Relaxed surfaces of CuLu3SiSe7 (P63)

Miller indices refer to the conventional cell with roughly a = 10.2 Å, c = 5.9 Å. A slab's termination, or an adsorbate's site, needn't be the most stable one. Unless it was free, the lattice is the bulk crystal's, which may come from another functional.

A (10-11) slab (6 Cu, 18 Lu, 42 Se and 6 Si atoms), relaxed in r2SCAN with the first 30 atoms held:
72
Lattice="10.0673 0 0 5.0336 10.658 0 0 0 30.4647" pbc="T T F"
Cu 10.067 5.664 11.927
Se 5.034 2.61 12.635
Se 12.162 4.941 12.632
Se 8.156 4.681 12.815
Lu 9.759 10.303 13.086
Se 8.381 1.32 13.749
Si 5.034 10.44 13.666
Se 11.978 8.597 13.809
Se 1.891 1.03 13.953
Se 7.972 8.336 13.992
Se 5.238 6.16 14.093
Lu 10.375 3.423 14.176
Cu 10.067 7.427 14.434
Si 5.034 3.922 14.502
Lu 12.93 6.683 15.631
Se 4.829 9.298 15.633
Se 4.85 0.517 15.743
Se 3.143 3.77 15.773
Se 10.251 5.628 15.896
Lu 7.512 6.247 15.937
Se 6.72 3.481 15.977
Lu 7.589 0.347 16.339
Lu 7.205 10.569 16.646
Se 10.067 1.995 16.814
Cu 10.067 9.19 16.941
Se 5.034 6.136 17.649
Se 12.162 8.467 17.647
Se 8.156 8.207 17.83
Lu 4.726 3.171 18.1
Si 10.067 3.308 18.681
Se 10.068 9.625 7.568
Si 5.002 6.975 8.536
Lu 9.605 7.029 8.595
Se 6.978 8.232 8.617
Se 13.532 8.696 8.664
Se 11.89 5.494 8.829
Se 5.264 2.583 8.856
Se 7.91 5.003 9.197
Si 5.027 0.354 9.306
Cu 10.092 4.205 9.527
Lu 5.527 10.259 9.665
Se 10.138 2.116 10.542
Lu 3.004 3.405 10.497
Se 3.098 0.443 10.62
Se 4.78 5.833 10.589
Se 6.7 0.017 10.873
Lu 7.407 2.809 10.88
Se 9.788 7.872 11.075
Lu 12.565 7.495 11.193
Lu 7.197 6.916 11.618
Se 5.02 8.946 11.935
Se 8.431 4.889 18.712
Se 6.874 1.439 18.755
Se 12.006 4.545 18.812
Se 2.954 1.212 18.919
Se 5.144 9.61 19.243
Cu 5.009 0.213 19.482
Lu 10.508 6.845 19.554
Si 5.005 7.352 19.697
Se 9.831 2.068 20.543
Lu 12.731 10.182 20.538
Lu 7.578 9.702 20.631
Se 4.892 3.744 20.935
Se 13.157 7.28 20.937
Se 6.775 6.985 21.113
Se 10.209 9.148 21.096
Lu 2.075 3.406 21.346
Lu 7.849 3.973 21.263
Cu 4.855 1.56 22.033
Se 10.182 5.313 22.011
Se 7.138 1.487 22.49
Se 2.642 1.01 22.603

A (0001) slab (4 Cu, 12 Lu, 28 Se and 4 Si atoms), relaxed in r2SCAN with the first 16 atoms held:
48
Lattice="10.0673 0 0 -5.0336 8.7185 0 0 0 26.947" pbc="T T F"
Se 5.034 2.906 11.468
Se 1.686 4.602 11.638
Se -1.891 4.957 11.638
Se 0.205 7.878 11.638
Cu 0 0 12.646
Se 7.972 0.997 12.807
Se 1.911 1.316 12.807
Se 5.218 6.406 12.807
Lu -0.308 3.128 13.197
Lu 2.479 6.888 13.197
Lu -2.171 7.421 13.197
Si 5.034 2.906 13.75
Se 0 5.812 14.533
Se 4.829 0.841 14.703
Se 6.925 3.762 14.703
Se 3.347 4.116 14.703
Si 5.034 2.906 8.171
Se 4.964 0.74 8.391
Se 6.945 3.929 8.391
Se 3.192 4.05 8.391
Se 0 5.812 8.385
Cu 0 0 9.913
Se -0.262 2.292 9.876
Se 3.18 7.346 9.876
Se -2.918 7.8 9.876
Lu 7.285 1.184 10.1
Lu 2.416 1.817 10.1
Lu 5.399 5.717 10.1
Si 0 5.812 10.504
Cu 0 0 15.19
Se -0.078 2.25 15.913
Se 3.124 7.526 15.913
Se -3.046 7.661 15.913
Lu 6.983 1.513 16.315
Lu 2.853 1.914 16.315
Lu 5.265 5.291 16.315
Si 0 5.812 16.829
Se 5.034 2.906 17.765
Se 1.772 4.709 17.907
Se -1.842 4.829 17.907
Se 0.07 7.899 17.907
Lu -0.098 2.778 18.472
Lu 2.677 7.245 18.472
Lu -2.579 7.414 18.472
Cu 0 0 19.248
Se 7.971 1.124 19.195
Se 2.021 1.253 19.195
Se 5.108 6.341 19.195

A (10-12) slab (8 Cu, 24 Lu, 56 Se and 8 Si atoms), relaxed in r2SCAN with the first 42 atoms held:
96
Lattice="10.0673 0 0 0 18.4832 0 0 0 26.4625" pbc="T T F"
Se 6.945 13.803 11.113
Se 2.939 13.502 11.219
Se 5.034 0.134 11.25
Lu 2.555 5.176 11.31
Cu 0 3.266 11.398
Cu 5.034 12.508 11.398
Lu 7.205 4.673 11.487
Si 0 15.616 11.476
Se 8.176 8.625 11.694
Se 1.686 8.29 11.812
Se 2.095 2.379 11.88
Se 8.156 2.078 11.986
Se 8.381 17.073 11.973
Se 1.891 16.739 12.09
Se 5.034 6.634 12.214
Se 5.218 10.379 12.317
Lu 7.896 11.467 12.347
Lu 2.479 10.964 12.524
Lu 0.308 0.498 12.955
Se 9.863 13.983 13.059
Si 5.034 0.891 13.403
Se 5.238 3.155 13.617
Se 4.85 15.76 13.674
Lu 9.759 7.416 13.771
Se 1.911 5.578 14.005
Se 7.972 5.277 14.11
Se 0 10.392 14.142
Lu 7.589 15.434 14.202
Cu 0 4.283 14.289
Cu 5.034 13.525 14.289
Si 5.034 7.391 14.367
Lu 2.171 14.931 14.379
Se 3.143 0.4 14.586
Se 6.72 0.065 14.703
Se 7.129 12.637 14.772
Se 3.347 8.848 14.865
Se 3.122 12.337 14.878
Se 6.925 8.514 14.982
Se 0 16.892 15.106
Se 0.184 2.154 15.208
Lu 2.863 3.242 15.239
Lu 7.512 2.739 15.416
Se 5.153 1.232 7.63
Se 4.53 13.82 7.883
Si 5.001 17.605 8.073
Se 0.018 8.152 8.314
Se 1.803 3.816 8.351
Se 7.897 3.326 8.549
Cu 4.98 11.613 8.5
Lu 9.642 5.383 8.55
Lu 7.159 13.54 8.563
Se 6.907 16.598 8.561
Cu 10.039 2.424 8.714
Se 7.159 10.844 8.715
Se 3.064 16.884 8.719
Se 6.987 6.712 8.842
Lu 2.157 12.72 8.9
Si 5.074 5.622 9.011
Se 3.376 6.946 8.974
Se 3.183 10.274 9.051
Se 10.004 14.705 9.249
Se 0.195 0.193 9.27
Lu 2.682 1.328 9.417
Lu 7.644 0.774 9.672
Lu 5.467 9.001 9.977
Se 4.86 3.748 10.165
Si 0.002 8.973 10.398
Se 0.179 11.275 10.595
Lu 4.687 15.638 10.908
Se 9.828 5.584 11.155
Se 4.849 5.633 15.832
Si 0.018 11.018 16.407
Se 0.195 13.315 16.371
Lu 5.446 10.382 16.498
Se 9.937 7.519 16.597
Lu 4.711 18.061 16.664
Se 6.769 15.963 16.807
Se 3.026 15.609 16.93
Se 5.025 2.242 17.037
Lu 7.22 6.666 16.979
Lu 2.729 7.128 16.961
Cu 5.051 14.462 17.129
Cu 10.06 5.307 17.31
Lu 2.661 12.963 17.501
Si 9.969 17.419 17.493
Lu 7.851 13.636 17.617
Se 1.801 10.325 17.699
Se 8.197 10.753 17.674
Se 8.069 4.17 17.831
Se 2.11 4.41 17.757
Se 8.302 0.5 17.856
Lu 0.182 2.38 17.923
Se 1.81 0.17 18.051
Se 5.111 8.232 18.199
Se 5.228 12.472 18.362
Se 9.672 15.607 18.831
